Relaxed structures: amorphous La50Bi39Hf11 oxide

A learned potential made each cell by melting and quenching, and DFT then relaxed it at 0 K.

A cell of the glass, with its volume free (Bi15Hf4La19O59), relaxed in r2SCAN+rVV10:
97
Lattice="12.1253 0 0 0 12.1253 0 0 0 12.1253" pbc="T T T"
O 4.862 3.329 0.105
O 0.001 7.625 0.285
O 9.872 9.825 0.381
O 4.749 0.242 0.54
Bi 6.204 1.741 0.52
Hf 7.975 9.177 0.474
Bi 8.129 5.961 0.674
O 6.203 7.883 0.765
La 0.319 5.401 0.999
O 10.055 5.123 1.266
La 4.167 5.193 1.348
O 4.061 9.789 1.34
Hf 9.817 2.969 1.417
O 11.918 2.975 1.36
O 7.816 3.43 1.355
La 2.179 8.389 1.507
O 9.705 0.915 1.584
O 7.332 10.776 1.597
O 1.956 0.553 1.942
O 0.503 9.981 1.884
O 8.546 7.677 1.972
O 2.21 4.514 2.11
Bi 11.996 11.984 2.069
La 10.819 8.495 2.256
O 6.391 5.636 2.616
La 5.155 11.272 2.647
O 5.826 1.586 2.681
O 3.917 7.132 2.752
Bi 5.918 7.713 2.874
O 0.573 7.057 2.965
La 1.745 2.535 3.125
O 9.897 10.508 3.22
Bi 8.427 12.093 3.231
O 9.329 2.963 3.543
La 6.942 3.417 3.537
O 0.015 2.172 4.497
O 4.202 10.075 4.523
O 7.116 10.721 4.468
O 10.616 7.824 4.724
O 3.395 2.985 4.804
Bi 11.986 6.143 4.794
Bi 8.613 6.38 4.803
Bi 2.767 8.574 5.057
O 9.582 0.34 5.263
Bi 10.272 2.35 5.361
La 9.309 9.861 5.355
O 7.463 4.688 5.528
O 7.719 8.006 5.776
Bi 4.334 1.097 5.908
O 6.183 2.122 5.927
O 10.067 5.524 6.171
La 5.976 9.719 6.179
O 0.883 7.095 6.329
O 1.628 9.726 6.436
Bi 3.025 4.201 6.524
O 4.948 4.98 6.468
O 4.104 8.142 6.646
Hf 6.605 3.733 7.02
O 10.917 10.224 6.952
Hf 12.111 8.689 7.313
O 4.845 11.549 7.314
O 3.708 2.403 7.511
O 8.136 10.724 7.576
O 8.385 3.208 7.878
Bi 9.845 11.902 8.035
La 5.301 6.612 8.241
O 10.571 7.623 8.248
Bi 9.781 5.602 8.26
O 7.869 6.394 8.341
La 3.11 9.782 8.366
O 6.125 8.908 8.559
O 6.001 4.194 8.897
O 3.281 5.113 8.976
O 0.909 9.055 8.968
La 8.409 8.667 9.151
La 6.272 11.63 9.253
O 3.715 7.802 9.544
O 8.426 0.799 9.605
O 10.192 10.655 9.735
Bi 7.778 2.89 9.905
La 3.964 3.015 9.943
O 5.921 1.703 9.984
Bi 2.008 6.418 10.105
O 4.237 10.865 10.117
O 2.234 1.556 10.581
O 7.293 10.131 10.944
O 1.062 4.516 11.054
La 11.964 9.508 11.082
La 0.213 2.375 11.216
O 8.518 7.595 11.271
La 4.712 8.955 11.336
O 9.942 2.451 11.532
O 2.138 9.545 11.495
La 9.417 12.052 11.605
La 2.712 11.814 11.922
O 3.027 6.609 12.019
O 11.962 12.036 11.982

A cell of the glass, with its volume free (Bi15Hf4La19O59), relaxed in r2SCAN+rVV10:
97
Lattice="11.7712 0 0 0 11.7712 0 0 0 11.7712" pbc="T T T"
O 1.687 9.36 0.021
Bi 8.156 7.386 0.069
La 1.164 0.093 0.407
Hf 9.456 11.667 0.544
O 2.826 1.815 0.622
O 0.231 4.222 0.56
Bi 6.194 10.426 0.677
La 4.811 6.911 0.814
O 9.378 5.972 0.969
Bi 11.511 6.352 1.095
Hf 7.117 2.065 1.174
La 2.254 3.832 1.489
O 2.383 6.756 1.499
O 9.251 9.907 1.747
O 10.955 0.54 1.767
O 7.9 0.39 1.912
O 7.183 7.693 1.926
O 8.098 3.539 2.008
La 10.425 3.048 2.074
Hf 2.048 8.758 2.128
O 0.012 8.452 2.166
O 5.443 1.781 2.313
O 2.14 10.798 2.409
O 4.171 8.686 2.534
O 5.252 5.818 2.938
O 0.945 2.844 3.109
La 7.959 5.488 3.214
Bi 10.761 10.084 3.192
La 4.14 11.717 3.271
O 10.264 5.06 3.416
La 7.593 9.328 3.648
Bi 4.652 3.6 3.656
Bi 4.226 7.244 4.197
O 1.848 8.296 4.185
O 9.694 8.399 4.237
O 10.169 2.028 4.307
O 6.594 3.545 4.276
O 6.149 11.16 4.416
Bi 8.04 1.127 4.465
Bi 0.456 1.284 4.493
La 11.532 6.846 4.486
O 3.498 1.828 4.624
O 9.082 11.031 4.728
O 5.958 8.147 4.982
O 4.217 4.386 5.713
O 8.245 5.343 5.693
O 3.507 11.085 5.764
O 0.06 5.275 6.158
O 0.455 2.405 6.272
La 10.134 3.575 6.382
O 11.542 8.151 6.419
Bi 4.201 1.197 6.536
O 8.051 2.039 6.481
La 1.864 9.348 6.512
La 5.72 10.059 6.534
La 6.441 3.908 6.576
La 10.04 9.95 6.702
O 0.333 11.106 6.688
La 2.09 4.135 6.86
O 7.786 9.152 6.991
Bi 8.325 6.629 7.401
O 2.194 6.64 7.465
O 2.695 1.884 7.733
O 3.971 9.037 7.775
Bi 4.271 6.811 7.878
O 9.725 5.223 8.215
La 11.645 6.639 8.216
O 6.635 5.686 8.256
La 0.578 0.95 8.408
O 10.203 2.276 8.463
O 6.155 2.734 8.482
O 9.186 11.2 8.541
O 6.321 11.164 8.562
O 3.715 4.698 8.771
La 7.883 1.309 9.05
O 0.742 4.263 8.954
O 10.245 8.613 9.049
O 1.262 9.143 8.975
Bi 7.856 9.705 9.204
O 3.872 7.125 10.011
O 2.37 11.756 9.971
La 5.774 4.328 10.117
La 3.452 9.608 10.074
Bi 10.841 3.47 10.159
Bi 2.403 5.499 10.264
Hf 11.708 9.064 10.406
Bi 3.928 1.425 10.61
O 0.251 1.797 10.638
O 11.634 7.08 10.866
O 7.772 10.999 11.144
O 6.224 2.246 11.186
O 10.928 10.753 11.167
O 5.609 8.813 11.283
O 6.717 5.896 11.547
O 4.523 11.398 11.603
O 8.989 1.781 11.706
O 3.864 4.649 11.65

A cell of the glass, with its volume free (Bi15Hf5La19O61), relaxed in r2SCAN+rVV10:
100
Lattice="12.0277 0 0 0 12.0277 0 0 0 12.0277" pbc="T T T"
O 5.357 9.788 0.036
O 7.421 3.544 0.059
O 9.559 7.474 0.413
La 7.714 8.997 0.421
O 6.794 0.414 0.545
La 11.888 6.386 0.506
Bi 11.639 2.979 0.758
O 0.195 11.327 0.789
Bi 2.147 0.489 0.892
O 1.146 4.457 1.044
La 8.716 5.389 1.042
O 0.453 8.587 0.959
O 6.572 6.763 1.159
O 5.02 4.391 1.259
O 4.219 1.526 1.534
La 6.368 2.415 1.741
La 5.24 11.133 2.044
Bi 11.42 9.923 2.105
O 1.258 1.828 2.207
O 10.681 5.221 2.217
La 2.758 8.241 2.173
La 3.01 3.537 2.287
O 7.584 10.1 2.257
O 2.874 11.021 2.366
Hf 5.672 5.78 2.711
O 3.651 6.094 2.845
O 7.375 4.562 2.881
O 4.899 8.94 2.905
O 0.846 7.124 3.346
O 0.987 9.772 3.482
O 6.462 0.349 3.69
O 5.044 4.144 4.115
La 11.871 5.197 4.09
Bi 10.942 1.439 4.219
Bi 8.108 10.996 4.154
Hf 2.278 11.281 4.342
O 2.074 4.187 4.391
O 3.336 1.023 4.473
O 5.901 6.737 4.587
O 0.721 0.394 4.832
O 3.129 8.084 4.815
Hf 5.154 8.644 4.857
O 9.02 2.406 5.029
Hf 1.07 8.242 5.029
La 7.683 4.264 5.135
Bi 3.635 5.481 5.1
O 4.267 10.666 5.145
O 7.049 9.485 5.191
O 11.793 2.999 5.369
O 11.138 8.765 5.489
Bi 5.29 0.524 5.62
O 9.821 5.298 5.573
O 10.27 0.315 5.872
La 2.019 2.252 5.926
O 1.619 10.065 5.915
O 0.804 6.539 6.141
O 7.443 11.956 6.13
Bi 9.528 7.625 6.358
Hf 8.735 1.358 6.838
O 7.108 2.687 6.806
O 5.03 8.515 7.029
O 3.72 3.86 7.088
La 11.466 10.698 7.09
La 11.069 4.172 7.28
O 2.255 0.392 7.389
La 3.26 10.302 7.6
Bi 5.796 6.664 7.845
O 9.726 9.194 7.839
La 7.277 10.163 7.75
O 5.295 11.438 7.856
O 10.627 6.516 7.991
O 9.655 2.702 8.117
O 1.096 3.247 8.175
O 7.579 7.669 8.197
O 9.114 11.823 8.19
Bi 5.541 2.421 8.33
O 1.042 8.982 8.341
Bi 0.727 6.951 8.413
Bi 2.804 4.251 8.95
O 6.171 4.24 9.198
O 11.708 11.53 9.38
La 1.638 1.008 9.528
O 7.125 1.553 9.654
O 4.869 6.946 9.726
O 3.568 2.536 9.832
La 9.454 7.626 9.881
La 8.491 3.569 10.077
O 2.594 10.82 10.072
O 7.501 10.578 10.241
Bi 9.662 11.751 10.237
O 11.811 7.385 10.359
Bi 4.123 9.057 10.515
O 7.997 5.871 10.625
Bi 6 0.007 10.677
La 0.564 9.677 10.795
O 10.01 9.788 10.944
O 0.703 2.023 11.319
La 5.77 5.359 11.263
O 10.462 4.366 11.448
O 2.746 8.178 11.745

A cell of the glass, with its volume free (Bi15Hf4La19O59), relaxed in r2SCAN+rVV10:
97
Lattice="11.8024 0 0 0 11.8024 0 0 0 11.8024" pbc="T T T"
O 5.023 1.206 0.23
Hf 11.502 8.292 0.187
O 1.159 9.743 0.217
O 7.147 3.047 0.282
O 8.441 0.493 0.424
La 6.013 8.621 0.362
O 11.452 1.263 0.705
O 10.016 6.914 0.74
Hf 3.903 11.45 0.724
Bi 7.646 5.054 0.756
O 1.999 3.406 1.002
O 1.166 7.156 1.141
Bi 11.288 5.12 1.487
O 10.52 9.459 1.647
O 5.895 10.771 1.618
Bi 6.861 1.195 1.675
O 9.284 4.181 1.744
La 3.574 4.838 1.821
O 4.322 7.336 1.986
Bi 1.152 1.806 2.124
O 7.208 7.902 2.175
La 10.009 11.753 2.266
O 3.193 11.163 2.535
O 5.86 4.799 2.558
Bi 2.432 7.891 2.684
Bi 9.315 8.16 2.849
O 11.627 3.171 3.023
O 8.61 1.489 3.222
O 3.848 2.965 3.288
O 8.421 10.261 3.43
O 2.401 5.916 3.581
Bi 6.27 10.222 3.812
La 6.148 6.823 3.985
Bi 5.779 3.302 4.054
O 5.888 0.453 4.246
O 11.398 0.21 4.335
La 9.344 3.37 4.274
La 3.442 0.744 4.385
O 10.592 5.391 4.369
O 10.562 8.619 4.838
La 0.83 4.428 4.907
Bi 0.706 9.79 4.867
O 7.587 5.147 5.065
O 7.771 8.041 5.263
O 1.862 2.337 5.396
O 5.03 4.536 5.646
O 4.981 7.905 5.608
La 9.211 10.317 5.81
La 9.484 6.639 5.925
O 2.179 11.258 5.92
O 1.38 8.227 6.15
O 10.807 2.987 6.156
O 6.839 10.463 6.234
Bi 0.379 0.945 6.254
O 4.382 1.227 6.477
O 11.476 10.457 6.645
La 6.652 0.93 6.712
O 8.045 3.134 6.71
La 3.191 6.949 6.661
Hf 6.712 4.697 6.948
O 1.798 4.931 6.979
O 9.235 0.535 7.076
La 3.415 3.172 7.349
La 6.409 8.433 7.375
Hf 9.639 2.301 7.784
O 7.814 6.186 7.756
O 10.857 6.391 7.86
O 5.121 5.936 7.952
O 9.132 9.022 7.972
La 3.518 11.315 8.041
La 0.074 8.729 8.134
O 5.752 3.29 8.182
O 4.174 8.867 8.362
O 1.917 7.147 8.635
O 5.778 0.092 8.711
O 2.49 1.531 8.709
Bi 0.675 5.483 8.948
O 11.077 2.411 9.227
O 1.707 10.16 9.235
O 8.338 2.017 9.338
La 9.228 6.788 9.743
Bi 8.734 10.311 9.665
O 3.129 4.294 9.774
Bi 5.078 5.142 9.888
La 6.179 1.859 10.093
Bi 3.065 8.408 10.175
O 11.619 7.195 10.276
O 7.638 8.632 10.348
La 1.485 2.68 10.543
O 10.572 9.584 10.456
O 8.576 4.859 10.623
Bi 0.625 11.285 10.756
O 4.769 6.985 10.863
La 9.631 2.628 11.232
O 4.26 9.963 11.277
O 11.458 4.175 11.409
O 2.304 0.596 11.641

A cell of the glass, with its volume free (Bi15Hf4La19O59), relaxed in r2SCAN+rVV10:
97
Lattice="11.7805 0 0 0 11.7805 0 0 0 11.7805" pbc="T T T"
La 6.515 7.24 0.028
La 10.348 7.523 0.104
Bi 8.573 10.55 0.108
O 11.136 2.367 0.49
Bi 0.962 10.213 0.528
Bi 5.038 1.998 0.618
La 9.204 3.892 0.634
Hf 1.648 2.721 0.741
O 4.207 7.464 0.747
O 1.71 0.564 0.842
O 1.623 4.762 0.782
Bi 4.622 10.212 0.832
O 8.362 8.341 1.136
O 10.429 10.81 1.145
O 10.36 5.585 1.452
O 1.071 7.424 1.62
O 3.432 2.552 1.833
O 6.886 5.655 1.851
O 5.173 0.381 2.145
O 2.843 10.106 2.202
Bi 0.594 5.538 2.473
La 10.925 1.126 2.575
O 8.941 2.54 2.568
O 1 2.625 2.677
La 3.381 7.931 2.927
Bi 5.299 4.744 2.994
La 2.691 0.576 3.25
La 7.765 7.614 3.329
O 5.725 8.897 3.3
O 2.396 5.77 3.867
O 0.497 11.627 3.907
La 6.293 1.249 4.099
O 6.555 3.645 4.327
O 5.218 6.291 4.429
O 9.868 8.189 4.362
O 4.227 1.953 4.592
La 9.026 3.485 4.698
O 8.375 5.878 4.744
O 11.035 2.312 4.906
Bi 0 9.19 4.905
O 2.761 8.702 5.145
La 0.78 4.054 5.313
Bi 5.505 9.175 5.519
O 5.92 11.29 5.628
Bi 8.382 10.853 5.683
O 2.627 11.751 5.739
O 8.145 1.529 5.847
O 0.123 7.199 5.826
O 7.595 8.687 5.828
Hf 9.792 6.828 5.944
La 3.109 6.495 5.995
O 10.504 4.911 6.075
O 10.455 10.575 6.114
La 0.292 0.632 6.188
La 6.533 5.253 6.329
O 1.873 2.475 6.548
Bi 3.811 1.602 6.663
Bi 2.844 9.959 7.043
O 1.634 5.191 7.2
O 5.116 6.825 7.166
O 0.775 9.919 7.195
O 8.336 6.316 7.376
O 4.857 3.832 7.519
O 10.117 8.085 7.705
O 8.212 10.897 7.816
O 2.596 7.82 7.959
O 5.61 9.289 8.001
O 7.681 3.914 8.234
O 10.882 1.031 8.319
La 8.471 1.548 8.253
La 0.456 7.148 8.258
La 7.792 8.328 8.461
O 3.275 0.126 8.726
La 10.71 10.306 8.799
Bi 9.463 4.962 8.918
Bi 2.186 4.052 8.996
Bi 4.564 7.563 9.078
La 5.622 11.204 9.25
O 6.332 1.653 9.256
Bi 5.774 3.79 9.378
O 6.478 6.573 9.606
O 3.65 5.465 9.813
O 0.745 5.382 9.855
O 9.636 3.001 10.041
O 9.385 0.195 10.379
Hf 11.022 1.472 10.381
O 1.147 2.169 10.362
O 9.239 9.161 10.379
O 0.491 11.422 10.404
Hf 2.515 0.488 10.513
O 0.357 8.235 10.491
O 8.94 5.864 10.789
O 6.272 9.473 10.759
O 3.378 2.419 11.052
O 2.853 10.194 11.145
O 4.565 0.221 11.285
La 2.204 6.749 11.321

A cell of the glass, with its volume free (Bi15Hf4La19O59), relaxed in r2SCAN+rVV10:
97
Lattice="11.7916 0 0 0 11.7916 0 0 0 11.7916" pbc="T T T"
O 4.231 1.414 0.113
La 8.681 3.635 0.055
O 2.833 10.518 0.133
Bi 2.156 0.715 0.199
La 5.018 9.815 0.307
O 10.813 5.168 0.408
Bi 8.544 7.267 0.392
O 0.142 10.994 0.404
O 6.685 0.053 0.77
O 0.201 8.146 0.82
O 7.246 5.609 1.234
Bi 3.113 6.694 1.161
Bi 10.35 0.689 1.318
O 1.869 3.225 1.269
La 4.421 3.384 1.468
O 8.568 2.128 1.889
O 3.848 8.607 2.025
Bi 11.613 6.444 2.13
La 1.612 9.832 2.205
O 2.2 0.556 2.365
Hf 7.146 0.691 2.582
O 4.35 5.743 2.584
O 11.322 1.795 2.814
O 5.925 2.118 3.025
O 10.116 7.64 3.039
Hf 1.483 2.458 3.145
Bi 9.38 9.657 3.165
O 11.302 10.46 3.21
Bi 6.892 5.35 3.342
O 6.374 10.848 3.541
O 3.391 3.119 3.644
O 9.044 5.106 3.689
O 1.443 7.475 3.745
O 8.79 0.331 3.925
La 5.146 8.862 4.023
La 9.408 2.903 4.247
O 0.871 4.031 4.261
O 7.024 7.252 4.257
O 2.769 10.086 4.303
La 3.008 5.403 4.625
O 1.42 1.234 4.94
Bi 3.292 0.224 4.952
La 11.156 0.001 5.216
La 5.276 2.778 5.22
La 9.65 6.799 5.279
O 9.401 9.523 5.27
O 3.838 7.542 5.446
O 5.159 5.056 5.498
O 7.574 3.102 5.641
Bi 1.831 8.334 5.669
La 7.567 11.107 5.836
O 10.746 2.102 5.934
O 5.863 9.466 6.199
O 5.92 0.809 6.475
La 0.748 3.29 6.512
O 1.801 6.14 6.646
O 11.338 7.849 6.634
O 10.769 5.055 6.709
O 3.22 2.938 6.765
La 5.992 6.845 6.752
O 2.996 11.375 6.913
O 8.399 7.18 7.194
O 11.54 10.921 7.281
O 8.817 0.68 7.434
La 7.287 2.472 7.869
La 9.988 9.249 7.938
Bi 0.217 6.213 8.017
La 5.117 10.832 7.988
O 6.895 4.935 8.348
O 7.696 10.038 8.362
Bi 8.924 5.47 8.635
La 1.559 11.079 8.641
O 4.79 6.842 8.733
Bi 3.393 3.051 8.855
O 1.039 4.195 8.873
O 3.388 9.512 8.884
Bi 10.043 1.189 9.108
O 5.256 1.757 9.074
O 9.126 3.299 9.32
O 2.052 1.51 9.387
Bi 2.957 7.587 9.419
O 0.587 9.03 9.522
O 10.226 10.882 9.964
O 8.036 0.975 10.173
O 5.727 11.059 10.238
Bi 7.974 10.449 10.404
O 9.656 8.413 10.515
La 5.807 5.871 10.633
O 8.236 5.803 10.681
Hf 5.992 1.272 10.927
Hf 11.329 9.385 11.091
La 0.57 3.776 11.186
O 4.026 7.732 11.255
O 6.376 3.189 11.481
O 6.752 8.174 11.539
O 10.753 2.136 11.584
O 3.841 5.049 11.629
